Relaxed structures: Pnma LaGaO3(001) on Pnma CaMnO3(001)

1 cell of LaGaO3(001) on 1 of CaMnO3(001), with [100] along [100]; the film is strained by −3.8% and −4.7% in the plane and +3.4% along its normal. The learned potential PET-MAD placed the film on the substrate, for up to three pairs of terminations. DFT then relaxed up to 6 Å on each side of the interface, with the rest of the substrate held and the rest of the film rigid, and the same atoms of each slab alone.

The interface (18 Ca, 14 Ga, 14 La, 18 Mn and 96 O atoms), relaxed in r2SCAN+rVV10:
160
Lattice="5.2808 0 0 0 7.4096 0 0 0 56" pbc="T T F"
O 1.49 0.098 6.58
O 1.49 3.605 6.58
Ca 2.618 5.559 7.148
O 5.051 5.556 7.122
Ca 2.661 1.854 7.442
Mn 0.128 3.765 7.671
Mn 0.128 7.349 7.671
O 5.01 1.853 7.767
O 3.71 3.954 8.587
O 3.711 7.16 8.587
O 1.038 3.953 9.227
O 1.036 7.162 9.227
O 2.523 1.852 9.801
Ca 0.145 1.852 10.214
Mn 2.628 3.712 10.18
Ca 5.034 5.558 10.217
Mn 2.628 7.403 10.179
O 2.716 5.558 10.562
O 4.136 0.265 11.3
O 4.136 3.439 11.3
O 1.516 0.255 11.733
O 1.517 3.449 11.733
O 0.052 5.557 12.475
Mn 0 0 12.827
Ca 2.849 1.852 12.788
Mn 0 3.705 12.827
Ca 2.431 5.557 12.866
O 5.229 1.852 13.179
O 3.751 3.966 13.926
O 3.751 7.148 13.926
O 1.11 3.966 14.35
O 1.11 7.148 14.35
O 2.588 1.852 15.097
Mn 2.64 0 15.449
Mn 2.64 3.705 15.449
Ca 5.072 5.557 15.41
Ca 0.209 1.852 15.487
O 2.692 5.557 15.801
O 4.17 0.262 16.547
O 4.17 3.443 16.547
O 1.53 0.262 16.972
O 1.53 3.443 16.972
O 0.052 5.557 17.718
Ca 2.849 1.852 18.032
Mn 0 0 18.07
Mn 0 3.705 18.07
Ca 2.431 5.557 18.109
O 5.229 1.852 18.422
O 3.751 3.966 19.169
O 3.751 7.148 19.169
O 1.11 3.966 19.593
O 1.11 7.148 19.593
O 2.588 1.852 20.34
Mn 2.64 0 20.692
Ca 0.209 1.852 20.731
Mn 2.64 3.705 20.692
Ca 5.072 5.557 20.653
O 2.692 5.557 21.044
O 4.17 0.262 21.791
O 4.17 3.443 21.791
O 1.53 0.262 22.215
O 1.53 3.443 22.215
O 0.052 5.557 22.962
Mn 0 0 23.314
Ca 2.849 1.852 23.275
Mn 0 3.705 23.314
Ca 2.431 5.557 23.352
O 5.229 1.852 23.666
O 3.758 3.968 24.421
O 3.758 7.146 24.421
O 1.113 3.97 24.833
O 1.112 7.144 24.833
O 2.586 1.852 25.577
Mn 2.633 0.003 25.935
Mn 2.633 3.701 25.936
Ca 5.069 5.557 25.872
Ca 0.183 1.852 25.979
O 2.695 5.557 26.294
O 4.14 0.26 27.067
O 4.14 3.444 27.067
O 1.524 0.274 27.439
O 1.524 3.43 27.439
O 0.08 5.557 28.173
Ca 2.809 1.852 28.545
Mn 0.004 3.731 28.546
Mn 0.005 7.382 28.546
Ca 2.516 5.557 28.604
O 5.221 1.852 28.904
O 3.895 3.985 29.779
O 3.896 7.128 29.78
O 1.153 3.955 30.021
O 1.154 7.158 30.02
O 2.633 1.852 30.876
Ga 2.625 0.019 31.29
La 0.029 1.852 31.299
Ga 2.625 3.684 31.29
La 5.2 5.557 31.329
O 2.629 5.556 31.663
O 3.995 0.252 32.67
O 3.996 3.451 32.669
O 1.367 0.268 32.789
O 1.368 3.436 32.79
O 0.01 5.556 33.747
La 2.664 1.852 34.146
La 2.595 5.556 34.127
Ga 5.271 7.407 34.15
Ga 5.271 3.706 34.15
O 5.255 1.851 34.555
O 3.893 3.979 35.504
O 3.895 7.134 35.505
O 1.255 3.977 35.632
O 1.257 7.136 35.63
O 2.611 1.851 36.57
Ga 2.633 0 36.986
La 0.045 1.851 36.973
Ga 2.633 3.703 36.987
La 5.221 5.557 36.999
O 2.657 5.556 37.402
O 4.048 0.263 38.314
O 4.049 3.44 38.312
O 1.408 0.26 38.507
O 1.408 3.443 38.508
O 0.014 5.556 39.418
La 2.684 1.851 39.847
Ga 5.273 3.704 39.834
La 2.581 5.556 39.821
Ga 5.273 7.409 39.835
O 5.252 1.851 40.25
O 3.858 3.966 41.16
O 3.859 7.146 41.161
O 1.217 3.967 41.357
O 1.22 7.146 41.354
O 2.611 1.851 42.265
Ga 2.633 0 42.681
La 0.045 1.851 42.669
Ga 2.633 3.703 42.683
La 5.221 5.557 42.695
O 2.657 5.556 43.098
O 4.048 0.263 44.009
O 4.049 3.44 44.008
O 1.407 0.289 44.191
O 1.408 3.412 44.192
O 0.067 5.556 45.127
Ga 0.017 0.003 45.523
Ga 0.017 3.702 45.522
La 2.585 5.557 45.491
La 2.66 1.852 45.595
O 5.218 1.852 45.926
O 3.859 3.956 46.782
O 3.861 7.151 46.784
O 1.301 7.217 47.049
O 1.298 3.897 47.052
O 2.466 1.853 48.333
La 5.278 1.854 48.353
Ga 2.806 3.78 48.362
Ga 2.807 7.336 48.362
La 0.003 5.559 48.48
O 2.359 5.558 48.932
O 4.378 0.057 49.424
O 4.378 3.648 49.423

The strained slab of Pnma LaGaO3(001) alone (14 Ga, 14 La and 42 O atoms), relaxed in r2SCAN+rVV10:
70
Lattice="5.2808 0 0 0 7.4096 0 0 0 33.6" pbc="T T F"
O 0.903 3.764 7.22
O 0.903 7.35 7.219
O 2.9 1.852 7.718
La 5.265 1.852 8.136
Ga 2.463 0.072 8.278
Ga 2.463 3.633 8.278
O 2.796 5.557 8.311
La 5.256 5.557 8.259
O 3.969 0.189 9.575
O 3.969 3.515 9.575
O 1.407 0.263 9.85
O 1.408 3.442 9.851
O 0.055 5.557 10.697
La 2.608 5.557 11.042
La 2.681 1.852 11.142
Ga 5.255 3.709 11.107
Ga 5.255 7.405 11.106
O 5.195 1.852 11.505
O 3.869 4 12.44
O 3.87 7.114 12.44
O 1.232 3.962 12.618
O 1.233 7.152 12.617
O 2.613 1.852 13.534
La 0.046 1.852 13.938
Ga 2.635 0 13.95
Ga 2.634 3.704 13.952
La 5.223 5.557 13.964
O 2.659 5.557 14.367
O 4.049 0.264 15.278
O 4.05 3.441 15.277
O 1.409 0.261 15.471
O 1.41 3.443 15.473
O 0.016 5.557 16.382
Ga 5.274 0 16.799
La 2.686 1.852 16.812
Ga 5.275 3.705 16.798
La 2.582 5.557 16.786
O 5.254 1.852 17.214
O 3.859 3.967 18.124
O 3.861 7.147 18.126
O 1.218 3.967 18.322
O 1.221 7.146 18.319
O 2.613 1.852 19.23
Ga 2.635 0 19.646
La 0.046 1.852 19.634
Ga 2.634 3.704 19.648
La 5.223 5.557 19.66
O 2.659 5.557 20.062
O 4.049 0.264 20.974
O 4.05 3.441 20.973
O 1.409 0.29 21.155
O 1.409 3.413 21.156
O 0.068 5.557 22.092
Ga 0.019 0.003 22.488
Ga 0.019 3.702 22.487
La 2.587 5.558 22.456
La 2.662 1.853 22.56
O 5.219 1.852 22.89
O 3.861 3.957 23.747
O 3.862 7.152 23.749
O 1.3 3.898 24.016
O 1.302 7.218 24.014
O 2.468 1.853 25.297
La 5.279 1.855 25.318
Ga 2.808 3.781 25.327
Ga 2.808 7.337 25.327
La 0.005 5.56 25.445
O 2.361 5.558 25.896
O 4.379 0.058 26.389
O 4.38 3.648 26.388

The interface (18 Ca, 14 Ga, 14 La, 18 Mn and 96 O atoms), relaxed in r2SCAN+rVV10:
160
Lattice="5.2808 0 0 0 7.4096 0 0 0 56" pbc="T T F"
O 1.49 0.098 6.561
O 1.49 3.605 6.561
Ca 2.618 5.559 7.13
O 5.051 5.556 7.104
Ca 2.661 1.854 7.424
O 5.01 1.853 7.748
Mn 0.128 3.765 7.652
Mn 0.128 7.349 7.652
O 3.71 3.954 8.568
O 3.711 7.16 8.568
O 1.038 3.953 9.209
O 1.036 7.162 9.208
O 2.523 1.852 9.782
Ca 0.145 1.852 10.196
Mn 2.628 3.712 10.161
Ca 5.034 5.558 10.199
Mn 2.628 7.403 10.16
O 2.716 5.558 10.543
O 4.136 0.265 11.281
O 4.136 3.439 11.281
O 1.516 0.255 11.714
O 1.517 3.449 11.714
O 0.052 5.557 12.456
Mn 0 0 12.808
Ca 2.849 1.852 12.77
Mn 0 3.705 12.808
Ca 2.431 5.557 12.847
O 5.229 1.852 13.16
O 3.751 3.966 13.907
O 3.751 7.148 13.907
O 1.11 3.966 14.331
O 1.11 7.148 14.331
O 2.588 1.852 15.078
Mn 2.64 0 15.43
Mn 2.64 3.705 15.43
Ca 5.072 5.557 15.391
Ca 0.209 1.852 15.468
O 2.692 5.557 15.782
O 4.17 0.262 16.528
O 4.17 3.443 16.528
O 1.53 0.262 16.953
O 1.53 3.443 16.953
O 0.052 5.557 17.7
Ca 2.849 1.852 18.013
Mn 0 0 18.052
Mn 0 3.705 18.052
Ca 2.431 5.557 18.09
O 5.229 1.852 18.403
O 3.751 3.966 19.15
O 3.751 7.148 19.15
O 1.11 3.966 19.575
O 1.11 7.148 19.575
O 2.588 1.852 20.321
Ca 5.072 5.557 20.635
Mn 2.64 0 20.673
Ca 0.209 1.852 20.712
Mn 2.64 3.705 20.673
O 2.692 5.557 21.025
O 4.17 0.262 21.772
O 4.17 3.443 21.772
O 1.53 0.262 22.196
O 1.53 3.443 22.196
O 0.052 5.557 22.943
Mn 0 0 23.295
Ca 2.849 1.852 23.256
Mn 0 3.705 23.295
Ca 2.431 5.557 23.334
O 5.229 1.852 23.647
O 3.759 3.968 24.403
O 3.759 7.146 24.403
O 1.113 3.97 24.813
O 1.113 7.144 24.813
O 2.587 1.852 25.557
Mn 2.632 0.003 25.916
Mn 2.632 3.701 25.916
Ca 5.069 5.557 25.853
Ca 0.18 1.852 25.961
O 2.693 5.557 26.276
O 4.136 0.259 27.054
O 4.137 3.445 27.053
O 1.521 0.279 27.416
O 1.522 3.426 27.416
O 0.084 5.557 28.153
Ca 2.809 1.852 28.526
Mn 0.009 3.732 28.528
Mn 0.01 7.382 28.528
Ca 2.526 5.557 28.587
O 5.222 1.852 28.887
O 3.909 3.99 29.773
O 3.91 7.124 29.774
O 1.166 3.954 29.993
O 1.168 7.159 29.991
O 2.662 1.852 30.857
Ga 2.628 0.02 31.273
La 0.02 1.852 31.282
Ga 2.628 3.685 31.273
La 5.217 5.557 31.311
O 2.637 5.557 31.648
O 1.345 0.277 32.732
O 3.973 0.25 32.692
O 1.347 3.427 32.734
O 3.974 3.454 32.691
O 5.278 5.557 33.728
La 2.648 1.852 34.128
Ga 0.014 3.706 34.133
La 2.657 5.557 34.112
Ga 0.014 7.408 34.133
O 5.258 1.852 34.54
O 1.363 3.977 35.514
O 1.363 7.138 35.513
O 4 3.984 35.588
O 4 7.13 35.588
O 2.666 1.852 36.553
Ga 2.644 0 36.969
La 5.232 1.852 36.957
Ga 2.644 3.704 36.971
La 0.056 5.557 36.983
O 2.62 5.557 37.386
O 1.229 0.264 38.297
O 1.228 3.441 38.296
O 3.869 0.261 38.49
O 3.869 3.443 38.492
O 5.263 5.557 39.401
Ga 0.004 0 39.818
La 2.593 1.852 39.831
Ga 0.004 3.705 39.817
La 2.696 5.557 39.805
O 0.025 1.852 40.233
O 1.419 3.967 41.143
O 1.418 7.147 41.145
O 4.06 3.967 41.341
O 4.058 7.146 41.338
O 2.666 1.852 42.249
Ga 2.644 0 42.665
La 5.232 1.852 42.653
Ga 2.644 3.704 42.666
La 0.056 5.557 42.679
O 2.62 5.557 43.081
O 1.229 0.264 43.993
O 1.228 3.441 43.992
O 3.909 0.281 44.095
O 3.847 3.455 44.219
O 5.276 5.555 45.116
La 2.603 1.827 45.549
Ga 5.264 3.706 45.517
La 2.645 5.552 45.47
Ga 5.267 7.406 45.507
O 5.275 1.852 45.876
O 1.476 3.898 46.699
O 3.833 7.176 46.737
O 1.256 7.199 47.071
O 4.056 3.924 47.188
O 2.629 1.843 48.223
La 0.005 1.863 48.312
Ga 2.438 3.771 48.329
Ga 2.862 7.361 48.338
La 0.022 5.58 48.536
O 2.603 5.585 48.865
O 4.427 0.098 49.444
O 0.89 3.618 49.432

The strained slab of Pnma LaGaO3(001) alone (14 Ga, 14 La and 42 O atoms), relaxed in r2SCAN+rVV10:
70
Lattice="5.2808 0 0 0 7.4096 0 0 0 33.6" pbc="T T F"
O 4.39 3.791 7.194
O 0.893 7.316 7.182
O 2.662 1.842 7.787
La 0.002 1.843 8.067
Ga 2.442 0.05 8.284
Ga 2.848 3.645 8.296
La 0.008 5.551 8.291
O 2.652 5.558 8.403
O 1.219 3.497 9.426
O 4.063 0.201 9.468
O 1.482 0.203 9.907
O 3.797 3.51 9.939
O 0.001 5.554 10.736
La 2.643 1.847 11.149
Ga 0.019 3.706 11.104
La 2.669 5.572 11.057
Ga 0.013 7.407 11.101
O 0.007 1.852 11.484
O 1.46 3.945 12.386
O 3.928 7.159 12.479
O 1.29 7.132 12.581
O 4.098 3.967 12.676
O 2.672 1.852 13.538
La 5.238 1.852 13.942
Ga 2.65 0.001 13.954
Ga 2.65 3.704 13.956
La 0.062 5.558 13.968
O 2.626 5.557 14.37
O 1.235 0.264 15.282
O 1.234 3.441 15.281
O 3.875 0.261 15.475
O 3.875 3.444 15.477
O 5.269 5.557 16.386
Ga 0.01 0 16.803
La 2.598 1.852 16.816
Ga 0.01 3.705 16.802
La 2.702 5.557 16.79
O 0.03 1.852 17.218
O 1.425 3.967 18.128
O 1.424 7.147 18.13
O 4.066 3.967 18.326
O 4.063 7.147 18.323
O 2.672 1.852 19.234
La 5.238 1.852 19.638
Ga 2.65 0.001 19.65
Ga 2.65 3.704 19.652
La 0.062 5.558 19.664
O 2.626 5.557 20.066
O 1.235 0.264 20.978
O 1.234 3.441 20.977
O 3.915 0.281 21.08
O 3.852 3.455 21.204
O 0.001 5.555 22.101
La 2.609 1.827 22.534
Ga 5.27 3.706 22.502
La 2.651 5.553 22.455
Ga 5.273 7.406 22.492
O 0 1.852 22.861
O 1.482 3.899 23.684
O 3.838 7.176 23.722
O 1.262 7.199 24.056
O 4.062 3.924 24.173
O 2.634 1.843 25.208
La 0.011 1.864 25.297
Ga 2.444 3.771 25.314
Ga 2.868 7.361 25.323
La 0.028 5.581 25.521
O 2.608 5.585 25.85
O 4.433 0.099 26.429
O 0.896 3.618 26.418
